Relaxed structures: P21/c Ca3WO6(010) on F-43m GaAs(110)

1 cell of Ca3WO6(010) on 2 of GaAs(110), with [100] along [001]; the film is strained by +2.4% and +0.2% in the plane and −1.0% along its normal. The learned potential PET-MAD placed the film on the substrate, for up to three pairs of terminations. DFT then relaxed up to 6 Å on each side of the interface, with the rest of the substrate held and the rest of the film rigid, and the same atoms of each slab alone.

The interface (24 As, 21 Ca, 24 Ga, 42 O and 7 W atoms), relaxed in r2SCAN+rVV10:
118
Lattice="0 5.6497 0 -7.9899 0 0 0 0 56" pbc="T T F"
As -4.003 1.229 6.504
As -0.008 1.229 6.504
Ga -6 2.421 7.173
Ga -2.005 2.421 7.173
Ga -3.996 0.015 8.658
Ga -0.001 0.015 8.658
As -5.995 4.246 8.758
As -2 4.246 8.758
As -3.996 1.387 10.723
As -0.001 1.387 10.723
Ga -5.992 2.811 10.755
Ga -1.998 2.811 10.755
Ga -3.995 0 12.737
Ga 0 0 12.737
As -5.992 4.237 12.737
As -1.998 4.237 12.737
As -3.995 1.412 14.734
As 0 1.412 14.734
Ga -5.992 2.825 14.734
Ga -1.998 2.825 14.734
Ga -3.995 0 16.732
Ga 0 0 16.732
As -5.992 4.237 16.732
As -1.998 4.237 16.732
As -3.995 1.412 18.729
As 0 1.412 18.729
Ga -5.992 2.825 18.729
Ga -1.998 2.825 18.729
Ga -3.995 0 20.727
Ga 0 0 20.727
As -5.992 4.237 20.727
As -1.998 4.237 20.727
As -3.995 1.412 22.724
As 0 1.412 22.724
Ga -5.992 2.825 22.724
Ga -1.998 2.825 22.724
Ga -0.004 0.016 24.739
As -5.997 4.242 24.708
As -1.99 4.235 24.721
Ga -3.989 5.632 24.713
As -3.986 1.406 26.706
Ga -5.974 2.812 26.682
Ga -2.007 2.832 26.721
As -0.003 1.428 26.753
Ga -7.946 5.472 28.609
Ga -4.035 5.559 28.622
As -5.974 4.066 28.735
As -2.028 4.094 28.802
O -7.836 0.454 30.38
O -4.15 0.969 30.379
Ca -7.973 2.557 30.927
Ca -1.825 5.449 31.346
Ca -6.013 5.246 31.529
O -5.785 2.802 31.585
W -4.009 2.346 31.656
O -2.112 2.011 31.757
O -3.632 4.139 32.089
O -0.356 4.197 32.638
O -7.54 1.117 33.213
O -4.227 1.469 33.228
O -6.024 4.595 33.899
Ca -1.637 2.345 33.982
W -7.816 5.172 34.197
Ca -3.859 5.089 34.258
O -1.671 0.077 34.485
Ca -6.018 2.316 34.515
O -0.172 3.569 35.247
O -3.231 3.277 35.511
O -7.286 0.444 35.82
O -4.253 0.761 36.078
O -5.632 2.984 36.798
Ca -1.871 5.079 36.776
Ca -7.831 2.333 37.095
W -3.836 2.336 37.094
O -2.041 1.687 37.39
Ca -5.796 5.24 37.413
O -3.423 3.911 38.111
O -0.392 4.219 38.374
O -4.384 1.4 38.695
O -7.418 1.084 38.955
Ca -1.802 2.414 39.654
O -6.035 4.513 39.676
W -7.831 5.158 39.973
Ca -3.833 5.161 39.972
O -1.636 0.157 40.269
Ca -5.869 2.253 40.292
O -0.253 3.583 40.989
O -3.286 3.273 41.249
O -7.286 0.444 41.575
O -4.253 0.761 41.833
Ca -1.871 5.079 42.531
O -5.632 2.984 42.553
W -3.836 2.336 42.849
Ca -7.831 2.333 42.85
O -2.041 1.687 43.145
Ca -5.796 5.24 43.169
O -3.423 3.911 43.866
O -0.392 4.219 44.13
O -4.384 1.4 44.45
O -7.464 1.06 44.658
Ca -1.627 2.361 45.324
O -5.993 4.546 45.464
Ca -3.797 5.227 45.739
W -7.823 5.147 45.771
Ca -6.018 2.267 45.985
O -1.613 0.117 46.111
O -3.27 3.169 46.731
O -0.136 3.516 46.722
O -7.244 0.516 47.249
O -4.132 0.626 47.829
W -3.68 2.424 48.314
O -5.592 2.684 48.309
Ca -1.745 5.187 48.566
Ca -7.854 2.442 48.806
Ca -5.862 4.956 48.76
O -2.054 1.772 48.94
O -3.61 3.881 49.404
O -7.875 4.494 49.504

The strained slab of P21/c Ca3WO6(010) alone (21 Ca, 42 O and 7 W atoms), relaxed in r2SCAN+rVV10:
70
Lattice="0 5.6497 0 -7.9899 0 0 0 0 33.6" pbc="T T F"
O -7.785 0.151 7.285
O -4.058 0.747 7.371
O -5.613 2.867 7.841
Ca -7.806 2.195 7.969
Ca -1.809 5.327 7.995
Ca -5.931 5.109 8.221
O -2.077 1.944 8.46
W -3.991 2.205 8.46
O -3.53 4 8.957
O -0.424 4.117 9.52
O -4.403 1.458 10.037
O -7.519 1.12 10.054
O -6.053 4.515 10.668
Ca -1.647 2.368 10.782
W -7.836 5.133 11.002
Ca -3.87 5.053 11.041
O -1.674 0.088 11.303
Ca -6.041 2.265 11.453
O -0.196 3.566 12.106
O -3.249 3.247 12.33
O -7.287 0.41 12.648
O -4.254 0.727 12.906
O -5.633 2.95 13.626
Ca -1.872 5.045 13.604
Ca -7.832 2.299 13.923
W -3.837 2.303 13.922
O -2.042 1.653 14.218
Ca -5.797 5.206 14.242
O -3.424 3.877 14.939
O -0.393 4.185 15.202
O -4.385 1.366 15.523
O -7.419 1.05 15.784
Ca -1.803 2.38 16.482
O -6.036 4.48 16.505
W -7.832 5.125 16.801
Ca -3.835 5.127 16.8
O -1.637 0.124 17.098
Ca -5.87 2.219 17.12
O -0.254 3.55 17.817
O -3.287 3.239 18.078
O -7.287 0.41 18.404
O -4.254 0.727 18.661
O -5.633 2.95 19.381
Ca -1.872 5.045 19.36
Ca -7.832 2.299 19.679
W -3.837 2.303 19.678
O -2.042 1.653 19.974
Ca -5.797 5.206 19.997
O -3.424 3.877 20.695
O -0.393 4.185 20.958
O -4.385 1.366 21.279
O -7.466 1.026 21.486
Ca -1.629 2.328 22.152
O -5.994 4.512 22.292
W -7.824 5.114 22.599
Ca -3.798 5.194 22.567
Ca -6.019 2.233 22.813
O -1.614 0.083 22.939
O -3.271 3.135 23.56
O -0.137 3.483 23.55
O -7.245 0.482 24.077
O -4.133 0.592 24.658
W -3.681 2.39 25.142
O -5.593 2.65 25.137
Ca -1.746 5.153 25.395
Ca -7.855 2.408 25.634
Ca -5.864 4.922 25.588
O -2.056 1.738 25.768
O -3.611 3.848 26.232
O -7.877 4.46 26.332

The interface (24 As, 21 Ca, 24 Ga, 42 O and 7 W atoms), relaxed in r2SCAN+rVV10:
118
Lattice="0 5.6497 0 -7.9899 0 0 0 0 57.6" pbc="T T F"
As -4.003 1.229 6.829
As -0.008 1.229 6.829
Ga -6 2.421 7.498
Ga -2.005 2.421 7.498
Ga -3.996 0.015 8.982
Ga -0.001 0.015 8.982
As -5.995 4.246 9.082
As -2 4.246 9.082
As -3.996 1.387 11.048
As -0.001 1.387 11.048
Ga -5.992 2.811 11.08
Ga -1.998 2.811 11.08
Ga -3.995 0 13.061
Ga 0 0 13.061
As -5.992 4.237 13.061
As -1.998 4.237 13.061
As -3.995 1.412 15.059
As 0 1.412 15.059
Ga -5.992 2.825 15.059
Ga -1.998 2.825 15.059
Ga -3.995 0 17.056
Ga 0 0 17.056
As -5.992 4.237 17.056
As -1.998 4.237 17.056
As -3.995 1.412 19.054
As 0 1.412 19.054
Ga -5.992 2.825 19.054
Ga -1.998 2.825 19.054
Ga -3.995 0 21.051
Ga 0 0 21.051
As -5.992 4.237 21.051
As -1.998 4.237 21.051
As -3.995 1.412 23.049
As 0 1.412 23.049
Ga -5.992 2.825 23.049
Ga -1.998 2.825 23.049
Ga -3.994 5.609 24.998
Ga -0.013 0.021 25.069
As -6.016 4.228 25.057
As -1.985 4.216 25.066
As -4.007 1.453 26.945
As -0.025 1.381 27.119
Ga -6.033 2.812 27.07
Ga -1.994 2.847 27.124
Ga -3.984 5.269 28.452
Ga -7.972 5.476 29.043
As -5.932 4.078 29.166
As -2.081 4.096 29.246
O -7.679 0.744 30.677
O -0.439 3.779 31.481
Ca -6.505 2.622 31.813
O -2.001 0.343 32.08
Ca -4.188 5.467 32.087
W -0.214 5.424 32.273
Ca -2.035 2.562 32.517
O -6.3 4.892 32.511
O -7.758 1.426 33.239
O -4.582 1.81 33.211
O -3.676 4.208 33.892
O -0.559 4.626 33.989
O -2.332 2.031 34.745
Ca -6.217 5.524 34.71
W -4.142 2.66 34.945
Ca -0.158 2.653 35.061
O -5.922 3.265 35.258
Ca -2.246 5.415 35.304
O -4.54 1.041 35.887
O -7.561 0.828 36.321
O -3.626 3.612 36.582
O -0.593 3.929 36.84
Ca -6.201 2.597 37.538
O -1.972 0.502 37.56
Ca -4.171 5.501 37.858
W -0.176 5.504 37.856
Ca -2.136 2.757 38.176
O -6.371 4.854 38.152
O -7.753 1.429 38.873
O -4.722 1.737 39.136
O -0.724 4.567 39.457
O -3.758 4.251 39.718
O -2.375 2.031 40.439
Ca -6.132 5.582 40.416
W -4.171 2.676 40.735
Ca -0.173 2.679 40.734
O -5.966 3.325 41.032
Ca -2.209 5.421 41.054
O -4.583 1.101 41.751
O -7.616 0.791 42.012
O -3.626 3.612 42.337
O -0.593 3.929 42.595
O -1.972 0.502 43.316
Ca -6.201 2.597 43.294
Ca -4.171 5.501 43.613
W -0.176 5.504 43.612
Ca -2.136 2.757 43.931
O -6.371 4.854 43.908
O -7.753 1.429 44.629
O -4.722 1.737 44.892
O -0.724 4.567 45.213
O -3.705 4.253 45.562
O -2.416 2.025 46.225
Ca -6.29 5.62 46.219
Ca -0.207 2.699 46.408
W -4.196 2.682 46.494
O -5.982 3.376 46.704
Ca -1.988 5.487 46.874
O -4.77 1.13 47.554
O -7.813 0.875 47.71
O -3.717 3.445 48.246
O -0.529 3.975 48.204
Ca -6.459 2.633 48.843
O -2.117 0.446 49.098
Ca -4.242 5.376 49.187
Ca -1.782 2.654 49.483
W -0.196 5.473 49.526
O -6.397 4.847 49.613
O -7.856 1.468 50.272
O -0.951 4.442 50.766

The strained slab of P21/c Ca3WO6(010) alone (21 Ca, 42 O and 7 W atoms), relaxed in r2SCAN+rVV10:
70
Lattice="0 5.6497 0 -7.9899 0 0 0 0 33.6" pbc="T T F"
O -7.428 0.869 6.782
O -0.5 3.846 7.281
O -1.971 0.466 7.952
Ca -6.583 2.662 8.043
W -0.184 5.494 8.034
Ca -4.14 5.584 8.322
O -6.258 4.867 8.462
Ca -1.904 2.686 8.695
O -7.83 1.348 9.342
O -4.647 1.868 9.278
O -0.562 4.451 9.843
O -3.615 4.191 9.972
Ca -6.37 5.486 10.676
O -2.376 1.96 10.834
W -4.17 2.639 11.036
Ca -0.171 2.625 11.134
O -5.949 3.287 11.311
Ca -2.109 5.352 11.312
O -4.645 1.049 11.949
O -7.618 0.78 12.362
O -3.648 3.586 12.64
O -0.615 3.903 12.898
O -1.994 0.476 13.618
Ca -6.223 2.571 13.596
Ca -4.193 5.475 13.915
W -0.198 5.478 13.914
Ca -2.158 2.732 14.233
O -6.393 4.829 14.21
O -7.775 1.403 14.931
O -4.744 1.711 15.194
O -0.746 4.542 15.515
O -3.78 4.226 15.775
O -2.397 2.006 16.496
Ca -6.154 5.556 16.474
W -4.193 2.651 16.793
Ca -0.196 2.653 16.792
O -5.988 3.299 17.089
Ca -2.231 5.395 17.112
O -4.605 1.076 17.809
O -7.638 0.765 18.069
O -3.648 3.586 18.395
O -0.615 3.903 18.653
O -1.994 0.476 19.373
Ca -6.223 2.571 19.352
Ca -4.193 5.475 19.671
W -0.198 5.478 19.67
Ca -2.158 2.732 19.989
O -6.393 4.829 19.965
O -7.775 1.403 20.686
O -4.744 1.711 20.95
O -0.746 4.542 21.27
O -3.727 4.227 21.62
O -2.438 1.999 22.283
Ca -6.312 5.594 22.276
Ca -0.229 2.673 22.465
W -4.218 2.656 22.552
O -6.004 3.35 22.762
Ca -2.01 5.461 22.931
O -4.792 1.104 23.612
O -7.835 0.85 23.767
O -3.739 3.419 24.304
O -0.552 3.949 24.262
Ca -6.481 2.607 24.901
O -2.139 0.42 25.156
Ca -4.264 5.35 25.244
Ca -1.804 2.629 25.541
W -0.218 5.447 25.584
O -6.42 4.821 25.67
O -7.878 1.442 26.33
O -0.973 4.416 26.823
